Relaxed point defects in BaSrTiO4 (Pnma)

Each is one defect in a periodic cell, named by the atoms that it adds and removes. Nearby atoms may have rearranged, and its site needn't be the most stable one. Unless it was free, the lattice is the bulk crystal's, which may come from another functional.

One O vacancy (Ba16O63Sr16Ti16, charge +2), relaxed in r2SCAN:
111
Lattice="7.89 -7.8772 0 7.89 7.8772 0 0 0 13.0061" pbc="T T T"
O 4.845 -2.958 1.211
O 12.735 -2.952 1.211
O 1.128 0.984 1.24
O 4.784 0.984 1.244
O 12.791 0.984 1.247
Ba 6.846 -4.9 1.297
O 8.995 -3.063 1.348
Ba 6.891 -0.988 1.294
Ba 14.736 -1.01 1.297
O 9.005 0.983 1.313
Ba 6.891 2.956 1.294
O 8.995 5.03 1.348
Sr 3.058 -1.041 1.355
Sr 10.893 -0.97 1.396
Sr 10.893 2.938 1.396
Sr 3.057 3.009 1.354
Ti 1.019 0.984 3.023
O 4.938 -4.918 3.228
Ti 4.922 -2.951 3.207
O 6.917 -2.96 3.201
Ti 12.812 -2.958 3.206
O 4.932 -0.984 3.205
O 12.828 -0.991 3.228
Ti 4.944 0.984 3.239
O 6.91 0.984 3.182
Ti 8.874 0.985 3.249
O 4.932 2.952 3.205
O 6.917 4.927 3.201
O 6.986 -6.894 3.327
O 10.866 -2.961 3.292
O 2.976 -2.949 3.292
Ti 8.873 -2.948 3.28
O 8.884 -1 3.255
O 10.872 0.984 3.29
Ti 12.812 0.984 3.262
O 8.884 2.967 3.255
Ti 8.873 4.918 3.28
O 8.87 -5.005 3.436
O 0.98 -0.906 3.435
O 2.911 0.983 3.416
Sr 6.827 -4.794 5.073
Sr 6.951 -0.972 5.107
Sr 6.952 2.941 5.106
Sr 6.826 6.762 5.074
Ba 10.917 -4.851 5.191
O 5.044 -2.937 5.18
Ba 3.028 -1.058 5.191
Ba 10.814 -0.977 5.2
O 5.054 0.984 5.177
O 12.938 0.985 5.186
Ba 10.814 2.944 5.2
O 5.045 4.905 5.18
O 8.789 -2.95 5.278
O 8.783 0.983 5.252
O 8.789 4.918 5.278
O 7.029 -4.96 7.677
O 6.992 -0.984 7.714
O 6.992 2.952 7.714
O 7.031 6.928 7.675
O 10.696 -4.967 7.8
Ba 4.959 -2.955 7.819
O 10.73 -0.987 7.812
O 2.806 -0.943 7.8
Ba 4.954 0.983 7.815
Ba 12.868 0.983 7.811
O 10.731 2.953 7.813
Ba 4.96 4.925 7.819
Sr 8.829 -2.976 7.909
Sr 8.833 0.984 7.906
Sr 8.829 4.944 7.909
Sr 8.854 -6.894 8.114
O 6.902 -2.962 9.711
O 4.912 -0.989 9.692
Ti 6.914 -0.981 9.735
Ti 10.845 -0.979 9.745
O 12.813 -0.989 9.695
O 6.899 0.984 9.724
O 14.788 0.984 9.749
Ti 6.914 2.949 9.735
Ti 10.845 2.948 9.744
O 4.912 2.957 9.692
O 12.813 2.957 9.695
O 6.903 4.93 9.712
Ti 6.894 -4.912 9.764
O 8.86 -4.929 9.816
O 10.842 -2.96 9.764
Ti 2.975 -0.997 9.768
O 8.863 -0.983 9.797
O 2.955 0.984 9.8
O 10.847 0.984 9.774
Ti 2.975 2.965 9.767
O 8.863 2.95 9.797
O 10.843 4.927 9.764
Ti 6.894 6.881 9.766
O 8.859 6.896 9.816
Sr 4.891 -2.958 11.575
Sr 12.781 -2.951 11.575
Sr 4.892 0.984 11.582
Sr 12.768 0.984 11.587
O 6.775 -4.915 11.693
Ba 8.904 -2.948 11.694
O 6.777 -0.991 11.683
O 14.666 -0.994 11.693
Ba 1.013 0.985 11.665
Ba 8.907 0.985 11.683
O 6.776 2.959 11.682
Ba 8.905 4.914 11.694
O 3.056 -0.998 11.786
O 10.942 -0.989 11.789
O 3.057 2.965 11.786
O 10.943 2.957 11.789

One Ba vacancy (Ba15O64Sr16Ti16, charge -2), loosely relaxed in r2SCAN:
111
Lattice="7.89 -7.8772 0 7.89 7.8772 0 0 0 13.0061" pbc="T T T"
O 4.851 -2.966 1.22
O 12.74 -2.943 1.221
O 4.852 0.985 1.181
O 12.737 0.985 1.233
Ba 6.888 -4.929 1.308
O 9.011 -2.96 1.326
Ba 6.88 -0.984 1.288
Ba 14.776 -0.98 1.312
O 1.102 0.984 1.324
O 9.031 0.985 1.315
Ba 6.881 2.953 1.287
O 9.011 4.929 1.326
Sr 3.02 -0.979 1.388
Sr 10.899 -0.993 1.397
Sr 3.016 2.947 1.389
Sr 10.899 2.962 1.395
O 6.929 -6.892 3.221
O 4.941 -4.923 3.237
O 6.928 -2.961 3.209
Ti 4.935 -2.944 3.246
O 4.95 -0.992 3.205
O 12.831 -0.985 3.239
Ti 4.945 0.984 3.249
O 6.941 0.985 3.168
Ti 8.874 0.984 3.246
O 4.95 2.961 3.203
Ti 4.935 4.912 3.246
O 6.928 4.929 3.208
O 8.895 -4.928 3.303
Ti 8.882 -2.958 3.286
O 10.876 -2.963 3.322
O 2.986 -2.946 3.323
O 1.006 -0.981 3.301
O 8.89 -0.984 3.286
Ti 1.004 0.984 3.267
O 2.98 0.985 3.285
O 10.871 0.985 3.319
Ti 12.825 0.984 3.256
O 8.891 2.952 3.289
Ti 8.882 4.929 3.285
Sr 6.952 -4.923 5.117
O 5.085 0.983 5.115
Sr 6.959 6.891 5.115
O 5.068 -2.937 5.195
Ba 10.817 -0.995 5.202
Sr 6.927 -0.937 5.155
O 12.944 0.982 5.2
Sr 6.921 2.907 5.154
Ba 10.827 2.963 5.206
O 5.068 4.912 5.196
O 8.801 -6.89 5.306
O 8.797 -2.966 5.287
Ba 3.003 -0.92 5.255
O 8.778 0.988 5.299
Ba 3.009 2.888 5.254
O 8.799 4.929 5.287
O 6.984 -4.926 7.702
O 7.083 -1.079 7.729
O 7.088 3.045 7.729
O 6.979 6.896 7.703
O 10.615 -4.823 7.833
Ba 4.95 -2.926 7.812
O 2.73 -1.09 7.833
O 10.733 -0.981 7.807
Ba 12.842 0.991 7.831
O 10.726 2.943 7.807
Ba 4.952 4.887 7.815
Sr 8.83 -6.892 7.921
Sr 8.83 -2.954 7.934
Sr 8.8 0.979 7.9
Sr 8.827 4.929 7.934
Ti 6.858 -0.939 9.65
Ti 6.859 2.904 9.648
O 6.878 -2.967 9.737
O 4.905 -1.012 9.7
O 12.794 -0.988 9.705
Ti 2.993 -0.939 9.694
O 6.925 0.983 9.693
O 14.775 0.983 9.727
Ti 2.993 2.916 9.695
O 4.904 2.977 9.699
O 12.793 2.954 9.705
O 6.878 4.934 9.738
Ti 6.903 -4.912 9.76
O 8.833 -4.926 9.82
O 10.839 -2.948 9.797
O 8.865 -0.985 9.813
Ti 10.83 -0.993 9.763
O 2.897 0.982 9.76
O 10.835 0.98 9.784
O 8.863 2.949 9.81
Ti 10.83 2.969 9.761
O 10.839 4.909 9.795
Ti 6.904 6.877 9.759
O 8.835 6.893 9.82
Sr 4.895 0.986 11.525
Sr 12.772 -2.98 11.573
Sr 4.879 -2.927 11.574
Sr 12.77 0.986 11.588
O 6.76 -4.933 11.71
Ba 8.894 -2.956 11.682
O 6.773 -0.976 11.671
O 14.652 -0.976 11.71
Ba 1.017 0.986 11.694
Ba 8.868 0.988 11.681
O 6.771 2.944 11.672
Ba 8.896 4.919 11.679
O 3.042 -0.976 11.804
O 10.934 -0.977 11.814
O 3.044 2.943 11.805
O 10.934 2.941 11.814

One Sr vacancy (Ba16O64Sr15Ti16, charge -2), loosely relaxed in r2SCAN:
111
Lattice="7.89 -7.8772 0 7.89 7.8772 0 0 0 13.0061" pbc="T T T"
O 12.728 -2.975 1.204
O 4.838 -2.932 1.204
O 12.735 0.981 1.195
Ba 6.875 -4.919 1.301
O 8.995 -2.956 1.311
Ba 14.772 -0.994 1.299
Ba 6.807 -0.933 1.26
O 1.149 0.985 1.316
O 8.972 0.984 1.302
Ba 6.804 2.898 1.262
O 8.997 4.92 1.312
Sr 3.027 -0.96 1.37
Sr 10.884 -0.996 1.389
O 4.811 0.983 1.393
Sr 3.031 2.925 1.372
Sr 10.889 2.958 1.388
O 6.919 -6.893 3.178
O 4.932 -4.924 3.199
O 6.913 -2.945 3.18
Ti 8.864 -2.949 3.242
O 12.823 -0.984 3.197
O 6.921 0.983 3.24
Ti 12.816 0.982 3.22
O 6.913 4.913 3.181
Ti 8.863 4.915 3.242
O 8.875 -4.923 3.27
O 2.972 -2.957 3.294
O 10.862 -2.952 3.293
Ti 4.923 -2.949 3.253
O 4.929 -0.998 3.28
O 8.871 -0.983 3.258
Ti 0.988 0.983 3.273
Ti 4.912 0.982 3.285
Ti 8.854 0.983 3.251
O 10.862 0.983 3.271
O 4.929 2.967 3.281
O 8.873 2.951 3.257
Ti 4.923 4.912 3.252
O 8.875 6.89 3.272
O 2.953 0.983 3.375
Sr 6.95 -4.93 5.101
Sr 6.945 -0.976 5.122
Sr 6.949 2.941 5.121
Sr 6.947 6.896 5.101
Ba 10.806 -4.911 5.224
O 5.058 -3 5.186
Ba 2.92 -0.998 5.226
Ba 10.814 -0.982 5.182
O 12.94 0.986 5.165
Ba 10.809 2.945 5.181
O 5.06 4.966 5.186
O 8.763 -6.895 5.287
O 8.779 -2.949 5.276
O 5.053 0.988 5.262
O 8.81 0.981 5.277
O 8.78 4.92 5.278
O 6.987 -4.94 7.686
O 6.998 -0.985 7.687
O 6.991 2.95 7.691
O 6.991 6.906 7.687
O 10.739 -4.921 7.831
Ba 4.963 -2.944 7.824
O 2.846 -0.997 7.83
O 10.749 -0.972 7.792
Ba 12.861 0.981 7.82
O 10.751 2.934 7.791
Ba 4.963 4.915 7.825
Sr 8.858 -6.891 7.935
Sr 8.84 -2.957 7.934
Ba 4.955 0.977 7.892
Sr 8.823 0.983 7.916
Sr 8.839 4.922 7.935
O 6.907 -6.895 9.73
Ti 6.928 -4.918 9.738
O 6.91 -2.975 9.692
O 4.93 -1.05 9.713
Ti 10.845 -0.995 9.745
O 12.809 -0.987 9.708
O 6.959 0.982 9.719
O 12.808 2.95 9.707
O 4.929 3.013 9.712
Ti 10.846 2.967 9.742
O 6.91 4.941 9.692
Ti 6.927 6.882 9.738
O 8.851 -4.93 9.787
O 10.848 -2.939 9.763
Ti 6.878 -0.96 9.805
O 8.879 -0.987 9.769
O 2.908 0.981 9.77
O 10.846 0.98 9.781
Ti 6.88 2.924 9.804
O 8.879 2.95 9.77
O 10.847 4.898 9.763
O 8.852 6.894 9.786
Ti 3.014 -0.945 9.851
Ti 3.015 2.919 9.853
Sr 4.892 -2.952 11.585
Sr 12.785 -2.961 11.584
Sr 12.781 0.985 11.564
O 6.78 -4.931 11.697
Ba 8.911 -2.949 11.675
O 6.898 -1.122 11.671
O 14.669 -0.981 11.697
Ba 1.056 0.981 11.699
Ba 8.889 0.982 11.681
O 6.898 3.088 11.672
Ba 8.908 4.915 11.677
O 10.843 -4.826 11.774
O 2.951 -1.092 11.772
O 10.946 -0.978 11.807
O 10.943 2.939 11.807

One Ti vacancy (Ba16O64Sr16Ti15, charge -4), loosely relaxed in r2SCAN:
111
Lattice="7.89 -7.8772 0 7.89 7.8772 0 0 0 13.0061" pbc="T T T"
O 1.187 0.985 0.932
O 4.907 0.984 1.137
O 4.87 -2.985 1.193
O 12.759 -2.922 1.193
O 12.702 0.983 1.174
O 8.994 -2.883 1.275
Ba 6.866 -1.003 1.324
O 8.996 0.985 1.277
Ba 6.863 2.97 1.325
O 8.993 4.848 1.273
Ba 7.016 -5.034 1.395
Sr 10.912 -0.988 1.43
Sr 10.917 2.957 1.431
Ba 7.02 7.003 1.396
Sr 2.854 -0.813 1.486
Sr 2.856 2.781 1.487
Ti 4.933 -2.953 3.233
Ti 8.876 -2.977 3.248
O 6.911 -2.931 3.209
O 4.963 -0.993 3.209
O 12.801 -0.992 3.221
O 3.125 0.984 3.243
Ti 4.928 0.984 3.231
O 6.956 0.984 3.195
Ti 8.891 0.983 3.248
O 14.655 0.984 3.243
O 4.963 2.961 3.211
O 12.803 2.961 3.224
Ti 4.932 4.92 3.233
O 6.91 4.899 3.207
Ti 8.877 4.944 3.246
O 8.885 -4.78 3.27
O 2.981 -2.976 3.283
O 10.871 -2.933 3.283
O 8.882 -0.951 3.292
O 10.827 0.984 3.298
Ti 12.847 0.984 3.256
O 8.882 2.918 3.292
O 8.886 6.747 3.269
Sr 7.097 -5.098 5.032
Sr 7.097 7.061 5.03
Ba 10.704 -5.059 5.117
Sr 6.954 -0.994 5.061
Ba 2.812 -0.851 5.116
Sr 6.952 2.963 5.06
O 5.022 -2.92 5.187
Ba 10.828 -0.988 5.171
O 5.105 0.983 5.204
O 12.868 0.984 5.24
Ba 10.829 2.957 5.173
O 5.023 4.893 5.187
O 8.797 -2.919 5.341
O 8.797 4.887 5.342
O 8.781 0.985 5.356
O 8.713 -6.893 5.74
O 7.002 -0.992 7.723
O 7.003 2.96 7.723
O 6.946 -4.891 7.761
O 10.761 -4.888 7.81
Ba 4.96 -2.957 7.769
O 2.872 -1.022 7.811
O 10.722 -0.974 7.823
Ba 4.965 0.986 7.785
Ba 12.854 0.985 7.806
O 10.722 2.94 7.824
Ba 4.96 4.921 7.768
O 6.945 6.858 7.761
Sr 8.83 -2.967 7.879
Sr 8.828 0.984 7.881
Sr 8.832 4.935 7.88
Sr 8.839 -6.894 8.027
Ti 6.891 -4.906 9.741
O 6.889 -2.942 9.744
O 4.931 -0.989 9.686
Ti 6.906 -0.989 9.745
O 12.797 -0.994 9.719
O 2.991 0.984 9.746
O 6.903 0.984 9.722
O 14.749 0.984 9.736
O 4.931 2.957 9.686
Ti 6.906 2.956 9.745
O 12.797 2.961 9.719
O 6.889 4.909 9.744
Ti 6.891 6.873 9.741
O 8.862 -4.884 9.778
O 10.855 -2.943 9.775
Ti 2.985 -1.004 9.752
O 8.863 -0.993 9.806
Ti 10.856 -0.989 9.765
O 10.85 0.984 9.788
Ti 2.985 2.971 9.751
O 8.863 2.96 9.807
Ti 10.856 2.957 9.765
O 10.856 4.911 9.776
O 8.861 6.852 9.778
Ba 1.006 0.982 11.574
Sr 4.876 0.985 11.623
Sr 12.783 0.986 11.635
O 6.777 -4.903 11.693
Sr 4.89 -2.962 11.658
Ba 8.909 -2.963 11.708
Sr 12.779 -2.951 11.658
O 3.07 -1.003 11.739
O 6.781 -0.971 11.687
O 14.664 -1.007 11.693
Ba 8.913 0.981 11.696
O 6.783 2.939 11.688
O 3.067 2.97 11.739
Ba 8.911 4.935 11.706
O 10.936 -0.989 11.791
O 10.933 2.956 11.791

One Ti vacancy (Ba16O64Sr16Ti15, charge -3, atomic moments summing to 0.9 μB), loosely relaxed in r2SCAN:
111
Lattice="7.89 -7.8772 0 7.89 7.8772 0 0 0 13.0061" pbc="T T T"
O 1.237 0.984 0.997
O 4.933 0.984 1.127
O 4.855 -2.967 1.186
O 12.745 -2.941 1.187
O 12.681 0.984 1.175
O 8.992 -2.869 1.271
Ba 6.885 -0.989 1.323
O 8.999 0.984 1.28
Ba 6.884 2.957 1.323
O 8.993 4.836 1.271
Ba 6.932 -4.976 1.391
Sr 10.902 -0.987 1.434
Ba 14.823 -0.933 1.391
Sr 10.903 2.956 1.434
Sr 2.979 -0.958 1.475
Sr 2.98 2.925 1.475
O 8.883 -4.791 3.21
Ti 8.885 -2.981 3.243
O 6.905 -2.933 3.207
O 4.957 -0.994 3.205
O 12.8 -0.997 3.23
O 3.105 0.984 3.153
Ti 4.922 0.984 3.211
O 6.948 0.984 3.201
Ti 8.889 0.984 3.243
O 14.661 0.984 3.194
O 4.957 2.962 3.205
O 12.801 2.966 3.23
O 6.905 4.902 3.207
Ti 8.885 4.949 3.242
O 8.883 6.759 3.209
O 2.981 -2.969 3.291
Ti 4.94 -2.953 3.273
O 10.872 -2.941 3.291
O 8.879 -0.952 3.3
O 10.825 0.984 3.307
Ti 12.85 0.984 3.256
O 8.879 2.92 3.3
Ti 4.94 4.921 3.273
Sr 7.104 -5.103 5.026
Sr 7.104 7.07 5.026
Ba 10.685 -5.071 5.103
Sr 6.953 -0.983 5.059
Ba 2.794 -0.839 5.103
Sr 6.952 2.951 5.058
O 5.021 -2.915 5.195
Ba 10.82 -0.994 5.173
O 5.05 0.984 5.186
O 12.891 0.984 5.231
Ba 10.821 2.961 5.173
O 5.021 4.884 5.195
O 8.795 -2.946 5.325
O 8.795 4.914 5.324
O 8.78 0.984 5.354
O 8.719 -6.893 5.713
O 6.99 -0.994 7.723
O 6.991 2.961 7.723
O 6.958 -4.893 7.777
O 10.752 -4.896 7.818
Ba 4.955 -2.952 7.777
O 2.863 -1.013 7.818
O 10.738 -0.981 7.822
Ba 4.947 0.984 7.783
Ba 12.867 0.984 7.808
O 10.738 2.948 7.822
Ba 4.956 4.919 7.777
O 6.957 6.86 7.777
Sr 8.83 -2.969 7.877
Sr 8.831 0.984 7.881
Sr 8.83 4.937 7.877
Sr 8.837 -6.894 8.01
O 6.894 -2.948 9.747
O 4.923 -0.987 9.697
Ti 6.905 -0.985 9.745
O 12.804 -0.991 9.727
O 6.901 0.984 9.711
O 4.924 2.954 9.697
Ti 6.905 2.953 9.744
O 12.804 2.958 9.727
O 6.894 4.915 9.747
Ti 6.89 -4.907 9.752
O 8.865 -4.912 9.803
O 10.853 -2.949 9.782
Ti 2.977 -1.001 9.752
O 8.864 -0.987 9.799
Ti 10.851 -0.985 9.761
O 2.968 0.984 9.769
O 10.85 0.984 9.781
O 14.774 0.984 9.754
Ti 2.977 2.969 9.752
O 8.864 2.954 9.799
Ti 10.851 2.953 9.761
O 10.853 4.917 9.782
Ti 6.89 6.875 9.752
O 8.865 6.879 9.802
Sr 4.889 -2.962 11.646
Sr 12.779 -2.949 11.646
Ba 1.008 0.983 11.607
Sr 4.892 0.984 11.618
Sr 12.781 0.984 11.635
O 6.8 -4.922 11.717
Ba 8.905 -2.954 11.706
O 6.788 -0.974 11.683
O 14.69 -0.987 11.717
Ba 8.902 0.983 11.704
O 6.788 2.942 11.683
Ba 8.906 4.922 11.706
O 3.047 -0.987 11.771
O 10.93 -0.983 11.783
O 3.047 2.955 11.771
O 10.929 2.951 11.783

One interstitial O atom (Ba16O65Sr16Ti16, charge -2), relaxed in r2SCAN:
113
Lattice="7.89 -7.8772 0 7.89 7.8772 0 0 0 13.0061" pbc="T T T"
O 8.973 -0.984 0.082
O 4.827 -2.96 1.219
O 12.733 -2.955 1.217
Ba 6.872 -0.985 1.246
O 4.827 0.991 1.219
O 12.731 0.988 1.217
Ba 6.864 -4.946 1.319
Sr 10.864 -0.985 1.335
Ba 14.76 -0.982 1.313
O 1.107 0.993 1.323
Ba 6.863 2.974 1.319
O 8.995 4.918 1.324
O 8.995 -3.328 1.423
Sr 3 -0.986 1.421
O 8.996 1.359 1.424
Sr 3.02 2.908 1.413
Sr 10.909 3 1.414
O 4.938 -4.921 3.234
Ti 8.873 -2.979 3.23
O 6.908 -2.948 3.215
Ti 12.807 -2.948 3.245
O 8.891 -0.983 3.201
O 12.83 -0.984 3.247
O 6.909 0.98 3.216
Ti 8.871 1.003 3.23
Ti 12.805 0.977 3.246
O 14.802 0.968 3.209
O 4.939 2.954 3.234
O 6.912 4.943 3.209
Ti 8.866 -6.891 3.288
O 2.971 -2.958 3.311
O 10.864 -2.966 3.317
Ti 4.939 -2.947 3.253
O 0.994 -0.983 3.276
O 4.905 -0.984 3.259
O 2.971 0.991 3.31
Ti 4.937 0.976 3.253
O 10.866 0.998 3.317
Ti 8.868 4.918 3.289
O 8.847 -4.975 3.426
O 8.846 3.009 3.424
Sr 6.94 -4.92 5.112
Sr 6.98 -0.986 5.086
Sr 6.939 2.948 5.112
Sr 6.955 6.893 5.103
Ba 10.824 -4.921 5.201
O 5.048 -2.962 5.198
Ba 2.928 -0.986 5.196
Ba 10.794 -0.986 5.177
O 5.048 0.995 5.197
O 12.943 0.994 5.192
Ba 10.823 2.953 5.2
O 5.053 4.916 5.193
O 8.785 -6.952 5.326
O 8.781 -2.941 5.321
O 8.783 0.974 5.319
O 8.783 4.984 5.326
O 6.985 -4.923 7.705
O 6.998 -0.985 7.69
O 6.986 2.955 7.705
O 7.043 6.892 7.686
O 10.744 -4.938 7.803
Ba 4.966 -2.953 7.806
O 2.798 -0.984 7.797
O 10.729 -0.984 7.779
Ba 4.969 0.983 7.806
Ba 12.842 0.991 7.797
O 10.743 2.968 7.803
Ba 4.951 4.916 7.797
Sr 8.834 -6.909 7.902
Sr 8.841 -2.924 7.912
Sr 8.84 0.955 7.912
Sr 8.835 4.939 7.902
O 4.885 -0.984 9.608
O 12.859 -0.984 9.566
Ti 6.922 -4.917 9.735
Ti 10.85 -4.919 9.75
O 6.91 -2.961 9.713
Ti 2.964 -0.985 9.736
Ti 14.785 -0.985 9.714
O 6.911 0.992 9.713
O 14.79 0.985 9.712
O 4.92 2.95 9.69
Ti 6.922 2.947 9.735
Ti 10.85 2.949 9.75
O 12.81 2.959 9.69
O 6.9 4.924 9.712
O 8.864 -4.96 9.758
O 10.846 -2.967 9.755
O 2.958 -2.949 9.772
Ti 6.911 -0.985 9.774
O 8.87 -0.984 9.831
Ti 10.866 -0.985 9.784
O 2.958 0.981 9.772
O 10.846 0.998 9.756
O 8.863 2.991 9.758
O 8.866 6.893 9.802
Sr 4.872 -2.955 11.582
O 6.547 -0.985 11.6
O 11.247 -0.984 11.627
Sr 4.874 0.986 11.582
Sr 12.809 1.001 11.571
Sr 4.917 4.907 11.571
O 6.778 -4.942 11.683
O 14.669 -0.985 11.676
Ba 1.015 0.984 11.686
O 6.779 2.974 11.683
Ba 8.907 4.925 11.686
Ba 8.914 -2.963 11.763
O 3.051 -0.983 11.792
Ba 8.913 0.993 11.763
O 3.068 2.932 11.778
O 10.958 2.976 11.778

One interstitial O atom (Ba16O65Sr16Ti16, charge -1, atomic moments summing to 0.9 μB), loosely relaxed in r2SCAN:
113
Lattice="7.89 -7.8772 0 7.89 7.8772 0 0 0 13.0061" pbc="T T T"
O 4.852 -2.948 1.209
O 12.749 -2.943 1.226
Ba 6.932 -0.986 1.244
O 4.853 0.98 1.21
O 12.749 0.975 1.226
Ba 6.868 -4.951 1.315
Ba 14.788 -0.985 1.323
O 1.111 0.995 1.324
Ba 6.867 2.983 1.316
O 9.001 4.915 1.324
O 8.966 -3.276 1.393
Sr 3.012 -0.985 1.414
Sr 11 -0.985 1.42
O 8.967 1.308 1.394
Sr 3.02 2.922 1.416
Sr 10.91 2.985 1.416
O 6.923 -6.9 3.22
O 4.951 -4.919 3.23
Ti 8.89 -2.979 3.226
Ti 4.957 -2.943 3.242
O 6.922 -2.941 3.207
O 4.944 -0.984 3.219
O 8.91 -0.984 3.185
Ti 4.957 0.972 3.242
O 6.923 0.973 3.207
Ti 8.889 1.007 3.226
O 4.951 2.952 3.23
O 6.922 4.933 3.22
O 10.875 -2.962 3.307
O 2.984 -2.95 3.301
O 1.001 -0.983 3.279
O 12.857 -0.984 3.272
Ti 0.996 0.985 3.283
O 2.985 0.982 3.301
O 10.875 0.994 3.307
Ti 12.835 0.988 3.266
Ti 4.946 4.918 3.266
Ti 8.886 4.921 3.283
O 8.872 -4.967 3.398
O 8.872 2.999 3.398
Sr 6.957 -4.912 5.106
Sr 6.983 -0.986 5.083
Sr 6.956 2.944 5.105
Sr 6.966 6.891 5.107
Ba 10.836 -4.93 5.195
O 5.06 -2.947 5.187
Ba 2.946 -0.983 5.191
Ba 10.799 -0.983 5.18
O 5.062 0.98 5.188
O 12.944 1.006 5.202
Ba 10.836 2.958 5.195
O 5.051 4.905 5.202
O 8.793 -6.945 5.322
O 8.791 -2.939 5.311
O 8.789 0.971 5.311
O 8.795 4.978 5.322
O 6.973 -4.929 7.701
O 6.995 -0.984 7.704
O 6.974 2.958 7.701
O 6.978 6.893 7.713
O 10.729 -4.935 7.802
Ba 4.961 -2.949 7.801
O 2.792 -0.985 7.802
O 10.708 -0.985 7.814
Ba 4.959 0.979 7.8
Ba 12.833 0.982 7.809
O 10.729 2.967 7.802
Ba 4.945 4.925 7.81
Sr 8.824 -6.911 7.901
Sr 8.808 -2.949 7.897
Sr 8.811 0.979 7.897
Sr 8.822 4.942 7.901
O 4.886 -0.984 9.63
Ti 6.897 -4.93 9.728
O 6.897 -2.963 9.716
Ti 2.957 -0.985 9.74
Ti 10.815 -0.985 9.744
O 12.792 -0.984 9.677
Ti 14.776 -0.985 9.745
O 6.898 0.994 9.715
O 14.765 0.979 9.719
Ti 2.951 2.947 9.736
O 4.906 2.954 9.684
Ti 6.897 2.96 9.728
Ti 10.841 2.96 9.736
O 12.796 2.954 9.684
O 6.875 4.929 9.72
O 8.849 -4.972 9.756
O 10.814 -2.964 9.76
Ti 6.895 -0.985 9.775
O 8.852 -0.984 9.84
O 2.948 0.979 9.769
O 10.814 0.996 9.76
O 8.849 3.003 9.756
O 10.839 4.929 9.769
O 8.842 6.892 9.799
Sr 4.868 -2.959 11.587
Sr 12.771 -2.961 11.585
O 6.588 -0.984 11.632
Sr 4.867 0.99 11.587
Sr 12.771 0.991 11.585
O 6.765 -4.945 11.675
Ba 8.888 -3.042 11.715
O 11.098 -0.985 11.742
O 14.665 -0.984 11.692
Ba 1.008 0.971 11.69
Ba 8.889 1.072 11.716
O 6.765 2.976 11.675
Ba 8.897 4.937 11.69
O 3.037 -0.985 11.782
O 3.048 2.936 11.774
O 10.938 2.973 11.775
O 9.187 -0.985 13.004

One interstitial Ba atom (Ba17O64Sr16Ti16, charge +2), loosely relaxed in r2SCAN:
113
Lattice="7.89 -7.8772 0 7.89 7.8772 0 0 0 13.0061" pbc="T T T"
O 4.861 -2.988 1.156
O 9.012 -2.984 1.249
O 12.74 -2.971 1.159
O 4.848 0.955 1.151
O 12.783 0.963 1.228
O 9.024 4.886 1.249
Ba 6.885 -4.959 1.265
Ba 6.894 -0.977 1.258
Ba 14.771 -1.001 1.278
O 1.074 0.967 1.301
O 9.05 0.957 1.284
Sr 2.994 2.908 1.35
Ba 6.892 2.892 1.253
Sr 3 -0.98 1.352
Sr 10.903 -0.98 1.367
Sr 10.911 2.901 1.365
Ti 4.909 -2.932 3.124
O 6.932 -2.916 3.093
Ti 8.919 -2.938 3.149
O 4.918 -0.998 3.132
O 4.915 2.909 3.118
Ti 4.898 4.841 3.128
O 6.933 4.807 3.096
Ti 8.93 4.849 3.143
O 4.97 -4.933 3.191
O 8.873 -4.933 3.238
O 2.994 -2.988 3.211
O 10.865 -2.984 3.211
O 8.926 -1 3.207
O 12.824 -1.022 3.188
Ti 0.991 0.97 3.226
O 2.978 0.965 3.239
Ti 4.914 0.961 3.183
O 6.941 0.959 3.158
Ti 8.897 0.962 3.222
Ti 12.827 0.97 3.234
O 8.931 2.911 3.201
O 8.912 6.851 3.21
O 6.941 -6.908 3.298
O 10.901 0.965 3.292
Sr 6.914 -4.521 4.871
Sr 6.954 -0.957 5.039
Sr 6.961 2.862 5.037
Ba 6.92 6.523 4.983
O 5.069 -2.905 5.114
O 5.074 0.958 5.126
O 4.997 4.774 5.11
Ba 10.828 -4.937 5.162
O 8.791 -2.926 5.218
Ba 2.957 -1.023 5.155
Ba 10.812 -1.033 5.161
O 12.895 1 5.248
Ba 10.834 2.952 5.166
O 8.868 4.804 5.22
O 1.065 0.969 5.321
O 8.797 0.955 5.251
Sr 7.006 -6.81 6.555
O 6.981 -4.756 7.592
O 6.989 -0.992 7.713
O 6.991 2.95 7.707
O 6.99 6.813 7.669
O 10.781 -4.953 7.835
Ba 4.927 -2.969 7.777
O 2.891 -0.999 7.834
O 10.665 -1.018 7.835
Ba 4.991 0.969 7.784
O 10.665 2.946 7.842
Ba 4.914 4.896 7.79
Sr 8.825 -2.963 7.877
Sr 8.766 0.966 7.896
Ba 12.374 0.954 7.924
Sr 8.857 4.88 7.9
Sr 1.404 0.939 8.136
O 6.903 -6.882 9.426
Ti 6.888 -4.963 9.689
O 6.883 -2.985 9.716
O 4.925 -1.025 9.71
Ti 6.894 -1.028 9.725
O 12.78 -0.969 9.692
Ti 14.782 -0.984 9.679
O 6.891 0.98 9.712
Ti 6.894 2.948 9.723
O 12.782 2.911 9.68
O 4.925 2.973 9.706
O 6.884 4.947 9.705
O 8.869 -4.966 9.764
O 10.843 -2.972 9.807
O 0.984 -0.968 9.784
Ti 3.013 -1.041 9.829
O 8.845 -1.03 9.821
Ti 10.79 -1.038 9.832
O 3.036 0.966 9.85
O 10.747 0.966 9.849
Ti 3.004 2.968 9.819
O 8.844 2.977 9.824
Ti 10.797 2.964 9.834
O 10.84 4.906 9.81
O 6.781 -5.03 11.61
Sr 4.913 -2.991 11.585
Sr 12.802 -2.951 11.584
O 14.672 -0.879 11.625
Sr 4.923 0.968 11.589
Sr 12.764 0.957 11.589
Ba 8.856 -3.003 11.673
O 6.772 -1.007 11.666
Ba 1 0.965 11.682
Ba 8.843 0.969 11.689
O 6.768 2.969 11.662
Ba 8.848 4.938 11.677
O 3.056 -1.02 11.79
O 10.926 -1.017 11.795
O 10.936 2.948 11.795
O 3.046 2.952 11.786
